Relaxed structures from a DFT study of the intrinsic stacking fault on (111) in a random zinc-blende GaAs0.5Sb0.5 alloy

They can include metastable forms and reference structures, such as a clean host or a free molecule. Learned potentials proposed many of the starting structures, and made any amorphous part.

The alloy (36 As, 72 Ga and 36 Sb atoms), relaxed in r2SCAN:
144
Lattice="12.5188 -7.2277 0 0 14.4555 0 -2.0865 1.2046 20.4772" pbc="T T T"
Ga 4.042 2.351 0.331
Ga 8.452 -4.719 0.446
Ga 6.174 -1.117 0.364
Ga 8.473 2.482 0.386
Ga 1.985 5.952 0.371
Ga 0.013 9.63 0.411
Ga 4.09 9.679 0.391
Ga 10.503 -1.232 0.537
Ga -0.031 2.498 0.462
Ga 10.45 5.901 0.476
Ga 2.166 13.168 0.46
Ga 6.225 6.059 0.572
As -0.014 9.672 2.939
As 2.03 13.232 2.949
Sb 6.273 -1.231 3.008
As -0.048 2.428 2.975
Sb 4.107 2.384 2.977
Sb 8.426 2.421 3.001
Sb 2.054 6.015 3.021
As 6.267 6.017 3.049
As 10.463 6.012 2.952
Sb 4.153 9.629 3.026
Sb 8.394 -4.838 3.07
As 10.485 -1.193 3.061
Ga -0.023 0.032 3.67
Ga 4.065 -0.1 3.837
Ga 6.269 3.67 3.813
Ga 10.558 3.705 3.775
Ga 8.377 7.078 3.795
Ga 1.974 10.887 3.775
Ga 10.527 -3.544 3.907
Ga 8.442 -0.059 3.945
Ga 1.943 3.547 3.897
Ga -0.063 7.339 3.877
Ga 4.247 7.169 3.958
Ga 6.26 10.816 4.031
Sb 0.01 0.09 6.31
As 10.428 -3.513 6.382
As 8.391 -0.09 6.44
Sb 6.248 3.607 6.437
Sb 10.446 3.567 6.391
As 2.02 3.677 6.359
As 0 7.199 6.371
As 4.146 7.231 6.44
Sb 8.298 7.251 6.426
Sb 2.12 10.8 6.404
As 6.291 -3.623 6.509
Sb 4.213 -0.029 6.459
Ga -0.03 4.841 7.139
Ga 10.411 -5.84 7.165
Ga 10.452 1.048 7.197
Ga 2.122 1.371 7.221
Ga 4.053 4.863 7.164
Ga 0.02 12.086 7.248
Ga 8.355 -2.434 7.292
Ga 6.405 1.13 7.342
Ga 2.06 8.312 7.255
Ga 6.139 8.486 7.328
Ga 8.361 4.819 7.409
Ga 4.277 11.965 7.385
As 8.272 -2.43 9.811
Sb 2.175 1.199 9.832
Sb 10.389 1.17 9.821
Sb -0.024 4.846 9.779
Sb 4.208 4.845 9.782
As 2.169 8.44 9.76
As 6.219 8.494 9.826
Sb 10.345 8.467 9.788
Sb 0.013 12.017 9.83
As 6.32 1.152 9.85
As 8.315 4.805 9.869
As 4.264 11.979 9.862
Ga 2.1 6.148 10.642
Ga 6.35 6.139 10.575
Ga 0.119 9.519 10.593
Ga 2.225 13.154 10.613
Ga 10.279 -1.297 10.699
Ga 6.277 -1.222 10.671
Ga 0.006 2.377 10.688
Ga 4.344 2.381 10.725
Ga 8.252 2.457 10.721
Ga 10.333 5.979 10.656
Ga 4.182 9.628 10.704
Ga 8.198 9.71 10.702
As 8.258 -4.758 13.209
Sb 2.173 -1.224 13.231
As 6.294 -1.217 13.165
As 10.307 -1.241 13.16
As 4.299 2.399 13.207
As 8.279 2.358 13.207
Sb 6.265 6.059 13.212
Sb 0.007 9.572 13.215
As 4.214 9.684 13.231
Sb -0.035 2.417 13.288
Sb 2.078 6.048 13.251
Sb 10.382 6.033 13.282
Ga 8.318 -0.022 13.941
Ga 10.264 -3.544 14.013
Ga 4.328 0.058 13.97
Ga 2.233 3.535 14.02
Ga 10.303 3.514 14.037
Ga -0.195 7.093 14.046
Ga 6.258 -3.566 14.058
Ga 6.3 3.561 14.113
Ga 4.18 7.379 14.111
Ga 8.315 7.383 14.161
Ga 2.184 10.772 14.156
Ga 0.035 14.409 14.217
Sb 10.347 -3.658 16.643
Sb 4.18 0 16.585
Sb 8.319 -0.001 16.594
As 6.286 3.707 16.6
As 4.253 7.301 16.566
As 8.308 7.254 16.633
As 2.141 10.83 16.623
As 6.26 10.805 16.57
Sb 2.133 3.596 16.652
Sb 10.424 3.63 16.676
Sb -0.009 7.237 16.664
As -0.002 14.392 16.69
Ga 4.221 11.932 17.347
Ga 6.252 1.374 17.428
Ga 4.281 4.944 17.378
Ga 10.412 8.281 17.434
Ga 2.224 8.472 17.372
Ga 6.278 8.462 17.386
Ga 8.274 4.917 17.498
Ga 0.116 12.054 17.526
Ga 8.2 -2.451 17.591
Ga 1.993 1.12 17.56
Ga -0.032 4.792 17.588
Ga 10.399 1.202 17.676
Sb 4.173 -2.389 19.976
Sb 6.309 1.228 20.043
Sb 4.171 4.84 20.023
As 8.404 4.816 20.02
Sb 2.035 8.421 20.006
Sb 6.281 8.446 20.049
As -0.012 12.04 20.047
Sb 10.462 -6.042 20.076
As 8.377 -2.351 20.101
As 2.02 1.179 20.05
As -0.075 4.797 20.065
As 10.403 1.194 20.151

The alloy (36 As, 72 Ga and 36 Sb atoms), relaxed in r2SCAN:
144
Lattice="12.5188 -7.2277 0 0 14.4555 0 0 -2.4092 20.477" pbc="T T T"
Ga 10.508 -1.274 0.342
Ga 8.478 -4.749 0.429
Ga 6.149 -1.098 0.356
Ga 4.061 2.358 0.362
Ga 10.449 5.901 0.401
Ga 6.269 6.06 0.435
Ga 0.005 9.633 0.383
Ga 12.495 -4.748 0.502
Ga 2.162 -1.261 0.488
Ga 8.454 2.492 0.541
Ga 1.987 5.949 0.471
Ga 4.073 9.682 0.495
As 0.028 9.653 2.893
As 2.064 -1.211 2.99
Sb 6.193 -1.197 2.992
Sb 10.499 -1.233 2.972
As 0.027 2.445 3.041
Sb 4.136 2.407 3.018
As 8.381 2.418 3.028
As 2.053 6.041 2.973
Sb 10.463 5.977 3.039
As 4.077 9.648 2.974
Sb 8.384 -4.845 3.056
Sb 6.252 6.023 3.055
Ga 0.098 7.331 3.725
Ga 2.038 10.874 3.716
Ga 6.147 -3.699 3.812
Ga 0.085 0.068 3.843
Ga 8.372 0.066 3.796
Ga 10.476 3.463 3.809
Ga 4.051 7.281 3.76
Ga 4.03 -0.057 3.918
Ga 2.01 3.715 3.889
Ga 10.534 -3.67 4.002
Ga 6.343 3.552 3.951
Ga 8.363 7.193 4.054
As 12.506 -7.125 6.341
Sb 2.08 10.927 6.343
Sb 6.302 -3.641 6.441
Sb 8.343 0 6.424
Sb 12.516 -0.035 6.359
As 4.101 0.068 6.373
As 2.083 3.579 6.377
As 6.236 3.611 6.436
Sb 10.39 3.633 6.435
Sb 4.205 7.188 6.393
As 10.483 -3.699 6.478
As 8.384 7.216 6.524
Ga 2.041 1.222 7.138
Ga 4.209 -2.246 7.214
Ga 6.144 1.246 7.163
Ga 0.027 4.68 7.198
Ga 4.148 4.698 7.245
Ga 12.487 5.017 7.17
Ga 2.096 8.458 7.244
Ga 10.448 -6.051 7.299
Ga 8.486 -2.473 7.343
Ga 8.227 4.868 7.331
Ga 10.447 1.205 7.42
Ga 6.362 8.355 7.38
As 10.359 -6.042 9.817
Sb 4.263 -2.414 9.825
Sb 12.479 -2.433 9.823
Sb 2.052 1.232 9.777
Sb 6.296 1.23 9.781
As 4.252 4.83 9.753
As 8.304 4.882 9.828
Sb 12.426 4.865 9.791
Sb 2.097 8.399 9.826
As 8.403 -2.453 9.852
As 10.398 1.195 9.876
As 6.349 8.368 9.859
Ga 12.422 2.369 10.647
Ga 4.185 2.533 10.625
Ga 8.433 2.529 10.58
Ga 2.209 5.906 10.606
Ga 4.31 9.541 10.608
Ga 12.361 -4.902 10.702
Ga 8.362 -4.83 10.667
Ga 2.096 -1.239 10.683
Ga 6.426 -1.233 10.732
Ga 10.341 -1.155 10.725
Ga 6.265 6.013 10.701
Ga 10.281 6.099 10.714
As 12.393 -4.854 13.164
As 8.383 -4.83 13.162
As 10.374 -1.26 13.21
As 6.383 -1.224 13.215
Sb 4.168 2.425 13.234
Sb 8.349 2.446 13.215
Sb 2.098 5.952 13.229
As 6.298 6.063 13.23
As 10.346 6.08 13.219
Sb 4.264 9.611 13.23
Sb 2.06 -1.207 13.28
Sb 12.476 2.414 13.271
Ga 12.364 -7.162 14.001
Ga 6.416 -3.565 13.983
Ga 10.402 -3.637 13.959
Ga 4.317 -0.079 14.023
Ga 12.394 -0.097 14.044
Ga 1.9 3.465 14.041
Ga 8.338 7.279 14.046
Ga 8.389 -0.056 14.095
Ga 6.257 3.759 14.12
Ga 10.411 3.759 14.155
Ga 4.275 7.156 14.164
Ga 2.126 10.787 14.215
As 8.33 7.197 16.548
Sb 12.456 -7.271 16.628
Sb 6.265 -3.618 16.605
Sb 10.399 -3.61 16.616
As 8.374 0.093 16.575
As 10.406 3.628 16.625
As 6.325 3.684 16.579
As 4.228 7.22 16.635
Sb 4.212 -0.009 16.658
Sb 12.515 0.026 16.686
Sb 2.09 3.611 16.656
As 2.089 10.775 16.688
Ga 8.373 4.851 17.326
Ga 8.325 -2.217 17.441
Ga 6.379 1.312 17.371
Ga 12.508 4.672 17.421
Ga 4.295 4.869 17.397
Ga 6.301 8.313 17.388
Ga 10.292 -6.096 17.547
Ga 10.345 1.287 17.508
Ga 2.211 8.446 17.548
Ga 4.073 -2.484 17.557
Ga 2.056 1.185 17.629
Ga 12.513 -2.413 17.655
As 10.479 -6.018 20.04
As 4.091 -2.417 20.045
Sb 6.276 1.196 20.017
As 10.457 1.177 20.038
Sb 4.104 4.821 20.041
Sb 8.393 4.841 19.964
Sb 6.254 8.443 20.031
Sb 8.377 -2.348 20.058
As 2.017 1.187 20.121
As 0.002 4.806 20.121
As 2.082 8.439 20.076
Sb 0.037 12.031 20.065

The alloy (36 As, 72 Ga and 36 Sb atoms), relaxed in r2SCAN:
144
Lattice="12.5188 -7.2277 0 0 14.4555 0 2.0865 1.2046 20.4771" pbc="T T T"
Ga 12.486 -4.739 0.349
Ga 12.532 2.389 0.276
Ga 8.495 -4.734 0.425
Ga 10.526 -1.267 0.363
Ga 8.471 2.504 0.405
Ga 6.173 -1.104 0.471
Ga 4.057 2.381 0.468
Ga 10.448 5.897 0.511
Ga 1.988 5.967 0.516
Ga 6.251 6.072 0.457
Ga 4.073 9.681 0.517
Ga 2.166 13.17 0.451
Sb 12.575 2.399 2.928
As 2.128 13.243 2.935
Sb 12.529 -4.836 3.004
Sb 10.462 -1.264 3.011
As 6.167 -1.184 2.958
As 4.111 2.41 2.98
Sb 8.316 2.423 3.026
As 2.105 6.033 3.046
As 10.443 5.981 3.009
Sb 8.354 9.633 3.048
As 4.133 9.68 3.005
Sb 6.229 6.042 3.08
Ga 4.13 0.036 3.719
Ga 12.541 7.079 3.743
Ga 8.246 -0.092 3.796
Ga 2.167 10.934 3.763
Ga 6.15 10.905 3.755
Ga 6.108 3.551 3.887
Ga 2.15 3.674 3.872
Ga 10.477 3.67 3.855
Ga 4.08 7.337 3.89
Ga 12.603 -0.057 3.953
Ga 8.447 7.163 3.967
Ga 10.445 -3.648 4.079
Sb 4.169 0.088 6.343
As 12.56 -0.084 6.446
Sb 8.393 -0.032 6.431
As 2.068 3.71 6.359
As 6.185 3.671 6.353
As 4.158 7.194 6.378
As 8.332 7.228 6.447
Sb 12.465 7.251 6.39
Sb 2.07 10.796 6.384
Sb 6.299 10.802 6.39
As 10.47 -3.626 6.541
Sb 10.439 3.611 6.465
Ga 4.129 4.832 7.132
Ga 2.043 1.39 7.163
Ga 6.302 1.363 7.211
Ga 8.223 4.855 7.156
Ga 2.098 8.28 7.205
Ga 6.231 8.309 7.239
Ga 4.182 12.068 7.232
Ga 12.531 -2.43 7.298
Ga 10.572 1.129 7.348
Ga 10.32 8.48 7.341
Ga 8.448 -2.486 7.387
Ga 12.535 4.84 7.43
As 6.335 8.437 9.749
As 12.442 -2.426 9.816
Sb 1.985 1.241 9.786
Sb 6.349 1.194 9.823
Sb 4.139 4.842 9.773
Sb 8.378 4.837 9.776
Sb 2.039 8.4 9.829
As 10.393 8.492 9.835
Sb 4.18 12.008 9.817
As 8.431 -2.477 9.863
As 10.487 1.152 9.855
As 12.486 4.817 9.885
Ga 6.391 -1.306 10.607
Ga 6.272 6.143 10.627
Ga 10.513 6.138 10.584
Ga 4.292 9.517 10.599
Ga 12.368 -4.739 10.715
Ga 10.445 -1.221 10.675
Ga 4.177 2.37 10.67
Ga 8.512 2.376 10.732
Ga 12.422 2.462 10.722
Ga 1.929 5.932 10.705
Ga 8.349 9.623 10.696
Ga 1.995 13.21 10.658
As 12.437 -4.748 13.221
Sb 6.348 -1.228 13.228
As 10.469 -1.215 13.168
As 8.474 2.392 13.215
As 12.458 2.365 13.205
As 1.965 5.988 13.166
Sb 6.263 6.042 13.237
Sb 10.433 6.06 13.219
Sb 4.189 9.572 13.223
As 8.388 9.677 13.224
Sb 4.146 2.411 13.269
Sb 2.055 13.264 13.282
Ga 12.491 -0.013 13.942
Ga 8.498 0.051 13.982
Ga 6.404 3.53 14.015
Ga 1.94 3.683 14.017
Ga 3.993 7.083 14.029
Ga 1.963 10.747 14.043
Ga 10.421 -3.564 14.053
Ga 10.474 3.559 14.111
Ga 8.348 7.379 14.13
Ga 12.495 7.383 14.137
Ga 4.224 -0.041 14.228
Ga 6.369 10.771 14.16
As 10.405 -3.652 16.558
Sb 8.341 -0.004 16.606
Sb 12.483 0.009 16.59
Sb 2.033 3.567 16.647
As 10.452 3.705 16.595
Sb 4.186 7.224 16.641
As 12.486 7.249 16.602
As 8.413 7.305 16.592
As 6.326 10.834 16.631
As 4.19 -0.056 16.703
Sb 6.298 3.593 16.65
Sb 2.084 10.863 16.682
Ga 8.386 -2.516 17.408
Ga 2.066 1.037 17.418
Ga 10.406 1.378 17.441
Ga 8.443 4.932 17.373
Ga 6.378 8.488 17.403
Ga 10.466 8.46 17.357
Ga 12.368 -2.471 17.512
Ga 12.435 4.921 17.483
Ga 4.311 12.058 17.522
Ga 6.176 1.139 17.608
Ga 4.167 4.808 17.63
Ga 2.084 8.41 17.632
As 12.551 -2.378 19.99
Sb 8.338 4.826 20.017
As 12.566 4.828 20.001
Sb 10.488 8.449 20.009
As 4.185 12.04 20.036
Sb 8.34 -2.388 20.06
Sb 2.109 1.164 20.056
As 6.205 1.209 20.114
Sb 10.466 1.241 20.058
As 4.129 4.823 20.122
As 2.097 8.401 20.096
Sb 6.183 8.442 20.051

The alloy (36 As, 72 Ga and 36 Sb atoms), relaxed in r2SCAN:
144
Lattice="12.5188 -7.2277 0 0 14.4555 0 0 -2.4092 20.4761" pbc="T T T"
Ga 8.469 -2.459 0.34
Ga 10.519 1.292 0.298
Ga 10.453 -5.892 0.388
Ga 6.152 1.128 0.364
Ga 12.509 4.746 0.43
Ga 4.063 4.752 0.353
Ga 6.247 8.402 0.412
Ga 1.99 8.495 0.415
Ga 4.057 -2.359 0.473
Ga 12.517 -2.421 0.459
Ga 2.152 1.239 0.5
Ga 8.457 4.775 0.552
Sb 10.501 1.275 2.918
As 2.043 8.473 2.911
As 0.02 12.045 2.939
Sb 10.468 -6.027 3.031
As 4.082 -2.388 2.971
Sb 8.382 -2.421 2.968
As 2.071 1.173 3.013
Sb 6.203 1.227 3.007
As 0.027 4.778 2.996
Sb 4.13 4.799 2.989
Sb 6.238 8.423 3.021
As 8.393 4.846 3.056
Ga 0.099 7.171 3.726
Ga 2.041 10.834 3.707
Ga 6.148 -3.532 3.802
Ga 0.096 -0.08 3.822
Ga 8.386 0.033 3.815
Ga 10.476 3.742 3.812
Ga 4.021 7.293 3.776
Ga 4.052 -0.046 3.867
Ga 2.009 3.516 3.888
Ga 6.351 3.705 3.942
Ga 10.53 -3.572 3.981
Ga 8.352 7.152 3.985
As 12.508 -7.171 6.337
As 4.112 0.061 6.348
Sb 2.088 10.92 6.348
Sb 6.319 -3.607 6.444
Sb 8.347 -0.005 6.443
As 2.08 3.525 6.391
As 6.239 3.647 6.443
Sb 10.383 3.686 6.449
Sb 0.002 7.141 6.366
Sb 4.199 7.174 6.41
As 10.474 -3.688 6.474
As 8.376 7.208 6.485
Ga 2.042 1.177 7.144
Ga 6.145 1.262 7.145
Ga 4.214 -2.243 7.223
Ga 0.031 4.64 7.22
Ga 12.502 5.001 7.22
Ga 2.088 8.447 7.241
Ga 10.445 -6.063 7.263
Ga 4.135 4.684 7.263
Ga 8.496 -2.466 7.384
Ga 10.459 1.22 7.381
Ga 8.22 4.89 7.362
Ga 6.363 8.364 7.35
As 10.355 -6.046 9.794
Sb 4.263 -2.413 9.832
Sb 12.482 -2.45 9.837
Sb 2.055 1.21 9.783
Sb 6.295 1.234 9.769
As 4.245 4.821 9.77
As 8.3 4.888 9.847
Sb 12.435 4.857 9.832
Sb 2.09 8.389 9.824
As 6.352 8.37 9.838
As 8.407 -2.455 9.879
As 10.406 1.202 9.851
Ga 4.183 2.523 10.634
Ga 8.437 2.526 10.57
Ga 2.204 5.901 10.62
Ga 4.308 9.535 10.589
Ga 12.36 -4.921 10.696
Ga 8.363 -4.838 10.671
Ga 2.105 -1.245 10.715
Ga 6.426 -1.226 10.735
Ga 10.348 -1.146 10.72
Ga 12.423 2.36 10.665
Ga 6.259 6.021 10.704
Ga 10.281 6.106 10.717
As 12.393 -4.859 13.156
As 8.381 -4.829 13.168
As 6.386 -1.212 13.218
As 10.376 -1.249 13.207
Sb 4.169 2.425 13.245
Sb 8.353 2.449 13.206
Sb 2.092 5.955 13.242
As 6.295 6.075 13.233
As 10.345 6.092 13.222
Sb 4.258 9.614 13.211
Sb 2.066 -1.201 13.308
Sb 12.479 2.414 13.289
Ga 10.407 -3.632 13.944
Ga 12.363 -7.158 14.012
Ga 6.405 -3.561 13.968
Ga 4.326 -0.078 14.046
Ga 1.896 3.462 14.043
Ga 12.39 -0.097 14.067
Ga 8.394 -0.048 14.102
Ga 6.264 3.765 14.11
Ga 10.409 3.769 14.148
Ga 8.336 7.28 14.063
Ga 4.269 7.165 14.164
Ga 2.134 10.788 14.225
Sb 12.455 -7.274 16.636
Sb 6.246 -3.62 16.59
Sb 10.407 -3.61 16.597
As 8.382 0.095 16.585
As 10.405 3.639 16.616
As 6.33 3.686 16.57
As 4.215 7.224 16.632
As 8.326 7.193 16.573
Sb 4.227 -0.019 16.683
Sb 12.502 0.017 16.71
Sb 2.085 3.591 16.659
As 2.097 10.771 16.701
Ga 8.318 -2.237 17.4
Ga 6.389 1.323 17.375
Ga 12.512 4.666 17.411
Ga 8.373 4.843 17.351
Ga 4.292 4.866 17.363
Ga 6.287 8.321 17.38
Ga 10.293 -6.081 17.539
Ga 10.346 1.318 17.513
Ga 4.075 -2.487 17.595
Ga 2.066 1.162 17.629
Ga 2.194 8.44 17.553
Ga 12.514 -2.428 17.662
As 10.484 -5.994 20.016
Sb 8.372 -2.383 19.991
Sb 6.296 1.211 20.008
As 10.453 1.239 20.027
Sb 4.104 4.818 19.981
Sb 8.387 4.808 19.99
Sb 6.232 8.452 20.007
Sb 0.034 12.041 20.036
As 4.101 -2.432 20.084
As 12.517 -2.426 20.117
As 2.032 1.165 20.106
As 2.062 8.442 20.067

The alloy (36 As, 72 Ga and 36 Sb atoms), relaxed in r2SCAN:
144
Lattice="12.5188 -7.2277 0 0 14.4555 0 2.0865 1.2046 20.4757" pbc="T T T"
Ga 8.467 -2.46 0.342
Ga 6.163 1.127 0.326
Ga 10.534 1.278 0.332
Ga 10.445 -5.882 0.376
Ga 12.515 4.729 0.39
Ga 4.056 4.766 0.374
Ga 6.23 8.391 0.431
Ga 12.51 -2.402 0.473
Ga 2.147 1.252 0.462
Ga 1.988 8.474 0.471
Ga 4.049 12.084 0.455
Ga 8.47 4.774 0.554
As 12.553 4.795 2.884
As 4.066 12.052 2.946
Sb 8.388 -2.423 2.973
As 12.535 -2.42 3.02
As 2.061 1.192 2.957
Sb 6.218 1.217 2.957
Sb 10.524 1.257 2.964
Sb 4.118 4.816 3.016
As 2.038 8.441 2.993
Sb 6.217 8.419 3.043
Sb 10.473 8.443 3.014
As 8.419 4.847 3.056
Ga 12.624 7.121 3.714
Ga 2.029 10.821 3.715
Ga 4.043 -0.041 3.751
Ga 8.385 0.031 3.823
Ga 10.516 3.741 3.807
Ga 6.14 10.934 3.784
Ga 12.612 -0.067 3.902
Ga 1.977 3.524 3.874
Ga 6.36 3.692 3.876
Ga 4.028 7.293 3.914
Ga 10.541 -3.563 3.997
Ga 8.358 7.17 3.966
As 12.56 -0.104 6.427
Sb 4.158 0.08 6.377
Sb 10.445 3.626 6.442
As 2.03 3.673 6.371
As 6.24 3.71 6.353
As 4.153 7.178 6.404
Sb 12.481 7.247 6.381
Sb 2.058 10.773 6.36
Sb 6.3 10.805 6.419
As 10.483 -3.608 6.493
Sb 8.429 -0.002 6.455
As 8.309 7.235 6.459
Ga 4.125 4.807 7.104
Ga 2.036 1.375 7.218
Ga 6.314 1.381 7.187
Ga 8.252 4.875 7.2
Ga 2.087 8.265 7.205
Ga 4.166 12.055 7.24
Ga 12.523 -2.437 7.314
Ga 6.22 8.309 7.271
Ga 10.324 8.491 7.301
Ga 8.465 -2.475 7.371
Ga 10.603 1.148 7.362
Ga 12.541 4.836 7.423
As 12.44 -2.425 9.825
Sb 1.989 1.238 9.829
Sb 6.354 1.203 9.806
Sb 4.14 4.824 9.755
Sb 8.393 4.846 9.807
Sb 2.037 8.398 9.827
As 6.332 8.438 9.774
As 10.394 8.502 9.809
Sb 4.172 11.998 9.824
As 8.443 -2.471 9.851
As 10.501 1.163 9.867
As 12.49 4.818 9.88
Ga 6.391 -1.303 10.58
Ga 6.263 6.134 10.629
Ga 10.528 6.155 10.583
Ga 4.284 9.51 10.615
Ga 12.36 -4.74 10.72
Ga 10.449 -1.215 10.681
Ga 4.189 2.366 10.691
Ga 8.515 2.376 10.737
Ga 12.43 2.467 10.734
Ga 1.936 5.926 10.693
Ga 8.355 9.629 10.695
Ga 1.992 13.201 10.674
As 12.427 -4.756 13.225
Sb 6.343 -1.228 13.206
As 10.466 -1.215 13.176
As 8.468 2.391 13.221
As 12.458 2.361 13.215
As 1.964 5.981 13.152
Sb 6.249 6.035 13.241
Sb 10.437 6.066 13.216
Sb 4.173 9.564 13.237
As 8.385 9.682 13.226
Sb 4.15 2.405 13.291
Sb 2.043 13.253 13.297
Ga 12.497 -0.021 13.943
Ga 8.49 0.048 13.979
Ga 6.407 3.532 14.042
Ga 1.932 3.68 14.003
Ga 3.981 7.075 14.044
Ga 10.422 -3.563 14.064
Ga 10.474 3.564 14.103
Ga 8.344 7.378 14.112
Ga 1.955 10.741 14.067
Ga 6.357 10.776 14.149
Ga 4.219 -0.057 14.225
Ga 12.492 7.38 14.159
As 10.418 -3.644 16.574
Sb 8.339 -0.004 16.599
Sb 12.504 0.008 16.595
Sb 2.028 3.572 16.63
As 10.463 3.714 16.586
As 8.413 7.307 16.572
As 12.49 7.254 16.626
As 6.309 10.841 16.621
As 4.185 -0.073 16.702
Sb 6.311 3.599 16.682
Sb 4.174 7.214 16.658
Sb 2.07 10.861 16.708
Ga 8.379 -2.522 17.384
Ga 2.08 1.055 17.406
Ga 10.417 1.38 17.397
Ga 8.469 4.945 17.381
Ga 6.375 8.489 17.364
Ga 10.456 8.461 17.356
Ga 12.387 -2.461 17.536
Ga 12.43 4.926 17.513
Ga 4.286 12.044 17.548
Ga 6.162 1.127 17.589
Ga 4.153 4.788 17.628
Ga 2.088 8.421 17.667
Sb 8.319 -2.401 20.012
As 12.574 -2.371 20.014
Sb 2.113 1.196 20.025
Sb 10.475 1.228 19.988
Sb 8.378 4.836 20.014
As 12.539 4.834 20.027
Sb 6.18 8.435 19.986
Sb 10.464 8.423 19.996
As 6.187 1.178 20.072
As 4.113 4.797 20.105
As 2.09 8.417 20.125
As 4.151 12.028 20.063

The alloy (36 As, 72 Ga and 36 Sb atoms), relaxed in r2SCAN:
144
Lattice="12.5188 -7.2277 0 0 14.4555 0 -2.0865 1.2046 20.4758" pbc="T T T"
Ga 6.171 1.106 0.327
Ga 10.454 -5.876 0.35
Ga 8.444 -2.45 0.386
Ga 10.516 1.268 0.367
Ga 4.057 4.774 0.368
Ga 6.214 8.418 0.443
Ga 0.005 11.956 0.407
Ga 2.167 1.248 0.458
Ga -0.004 4.829 0.471
Ga 8.475 4.767 0.477
Ga 1.989 8.48 0.458
Ga 4.065 12.076 0.477
As 8.418 4.83 2.95
As 0.049 12.015 2.907
Sb 10.478 -6.011 2.976
Sb 8.342 -2.405 3.033
As 2.098 1.18 2.952
Sb 6.223 1.191 2.96
Sb 10.487 1.235 3.013
As 0.03 4.811 3.007
Sb 4.132 4.828 3.01
As 2.048 8.452 2.972
As 4.097 12.038 2.981
Sb 6.193 8.446 3.061
Ga 2.064 10.814 3.736
Ga 0.124 14.367 3.677
Ga 4.068 -0.066 3.795
Ga 2 3.514 3.848
Ga 6.388 3.679 3.789
Ga 10.486 3.753 3.77
Ga 8.343 7.136 3.821
Ga 10.526 -3.55 3.94
Ga 0.115 7.179 3.875
Ga 4.011 7.299 3.934
Ga 6.133 -3.531 3.959
Ga 8.344 0.028 3.978
Sb 0.031 0.066 6.324
As 2.024 3.662 6.335
As 10.418 -3.517 6.416
Sb 4.228 -0.026 6.44
Sb 6.276 3.618 6.428
Sb 10.421 3.581 6.395
As 0.037 7.15 6.384
As 4.093 7.254 6.434
Sb 2.141 10.77 6.39
As 6.258 -3.593 6.469
As 8.371 -0.069 6.469
Sb 8.284 7.264 6.455
Ga 4.053 4.867 7.126
Ga 10.419 -5.853 7.177
Ga 10.47 1.041 7.163
Ga 2.137 1.363 7.218
Ga -0.02 4.809 7.165
Ga 0.032 12.06 7.233
Ga 8.331 -2.428 7.286
Ga 2.046 8.305 7.312
Ga 6.106 8.511 7.302
Ga 6.398 1.15 7.372
Ga 8.358 4.834 7.447
Ga 4.265 11.975 7.395
As 8.259 -2.429 9.806
Sb 2.181 1.203 9.829
Sb 10.395 1.168 9.799
Sb -0.02 4.83 9.797
Sb 4.212 4.845 9.756
As 2.157 8.442 9.801
As 6.205 8.507 9.809
Sb 10.348 8.464 9.801
Sb 0.015 12.001 9.819
As 6.312 1.162 9.872
As 8.311 4.815 9.895
As 4.259 11.985 9.869
Ga 2.108 6.136 10.645
Ga 6.34 6.153 10.57
Ga 0.108 9.515 10.622
Ga 2.219 13.156 10.604
Ga 10.275 -1.299 10.684
Ga 6.273 -1.218 10.679
Ga 0.013 2.363 10.703
Ga 4.339 2.391 10.737
Ga 8.261 2.456 10.719
Ga 10.346 5.974 10.661
Ga 4.179 9.633 10.714
Ga 8.192 9.711 10.7
As 10.31 -1.245 13.146
As 8.26 -4.758 13.211
Sb 2.175 -1.227 13.222
As 6.298 -1.215 13.173
As 4.299 2.399 13.22
As 8.292 2.358 13.205
Sb 6.262 6.065 13.206
Sb 0.005 9.566 13.241
As 4.215 9.683 13.239
Sb -0.026 2.404 13.3
Sb 2.087 6.034 13.254
Sb 10.395 6.026 13.287
Ga 8.328 -0.02 13.941
Ga 10.274 -3.545 14.007
Ga 4.323 0.053 13.974
Ga 2.233 3.529 14.043
Ga -0.191 7.075 14.042
Ga 6.255 -3.562 14.059
Ga 10.304 3.514 14.06
Ga 6.307 3.565 14.098
Ga 4.176 7.377 14.122
Ga 8.32 7.378 14.152
Ga 2.185 10.777 14.158
Ga 0.046 14.397 14.231
Sb 10.36 -3.653 16.639
Sb 4.164 0 16.593
Sb 8.33 0.011 16.591
As 6.289 3.713 16.584
As 4.237 7.303 16.577
As 8.309 7.253 16.625
As 2.132 10.843 16.627
As 6.244 10.815 16.568
Sb 2.128 3.592 16.679
Sb 10.419 3.634 16.702
Sb -0.008 7.216 16.66
As 0.007 14.381 16.704
Ga 6.244 1.379 17.393
Ga 4.287 4.935 17.375
Ga 10.422 8.281 17.406
Ga 2.2 8.488 17.362
Ga 6.275 8.467 17.357
Ga 4.207 11.938 17.374
Ga 8.202 -2.45 17.55
Ga 8.263 4.919 17.509
Ga 1.987 1.121 17.59
Ga -0.025 4.787 17.627
Ga 0.113 12.047 17.555
Ga 10.426 1.199 17.675
Sb 10.469 -6.034 20.025
Sb 4.15 -2.391 20.004
As 8.386 -2.354 20.031
Sb 6.306 1.221 19.985
Sb 4.195 4.819 20.004
As 8.384 4.82 20.022
Sb 2.01 8.44 19.98
Sb 6.28 8.441 19.993
As 2.022 1.164 20.074
As 10.429 1.197 20.135
As -0.057 4.796 20.103
As -0.013 12.035 20.072
